Relaxed point defects in NaKLa2V2O8 (P21/m)

Each is one defect in a periodic cell, named by the atoms that it adds and removes. Nearby atoms may have rearranged, and its site needn't be the most stable one. Unless it was free, the lattice is the bulk crystal's, which may come from another functional.

One interstitial He atom (HeK4La8Na4O32V8), relaxed in r2SCAN with the lattice free:
57
Lattice="-7.5947 0 -0.0307 0 -7.6109 0 7.5794 -15.2219 13.0261" pbc="T T T"
O -6.682 -6.713 0.921
O -2.813 -6.645 0.932
O -2.813 -2.869 0.932
O -6.682 -2.801 0.921
La -4.769 -8.563 1.384
La -0.94 -8.563 1.421
La -4.742 -4.757 1.377
La -0.968 -4.757 1.409
O -4.749 -10.468 2.96
O -4.749 -6.658 2.96
O 0.939 -4.757 2.965
O -0.969 -10.467 3.117
O -2.879 -8.563 3.069
O 0.957 -8.563 3.124
O -0.968 -6.659 3.117
O -2.873 -4.757 3.07
V 0.964 -10.487 3.437
V 0.964 -6.639 3.437
V -2.889 -10.47 3.46
V -2.889 -6.656 3.46
O 1.091 -10.603 5.101
O -3.022 -10.463 5.142
Na 2.935 -8.563 5.065
O -3.022 -6.663 5.142
O 1.091 -6.523 5.101
K -1 -12.368 5.228
Na 2.879 -12.368 5.201
K -1.013 -8.563 5.189
He 1.116 -8.563 6.361
O -1.125 -16.174 7.83
O 3.056 -16.174 7.819
Na -2.897 -14.275 7.765
K 0.959 -14.216 7.76
O 3.021 -12.368 7.82
Na -2.897 -10.461 7.765
K 0.959 -10.52 7.76
O -1.135 -12.368 7.854
V -0.981 -16.174 9.501
V 2.883 -16.174 9.488
V -0.987 -12.368 9.528
V 2.881 -12.368 9.5
O 0.953 -16.174 9.824
O 0.95 -12.368 9.828
O -0.962 -18.074 9.904
O 2.861 -18.076 9.892
O -0.962 -14.274 9.904
O 2.861 -14.271 9.892
O 4.742 -16.174 10.003
O 4.734 -12.368 10.02
La 0.941 -18.071 11.537
La 0.941 -14.276 11.537
La 4.74 -18.067 11.575
La 4.74 -14.281 11.575
O 2.778 -19.979 12.026
O 6.686 -19.979 12.029
O 2.808 -16.174 12.026
O 6.664 -16.174 12.042
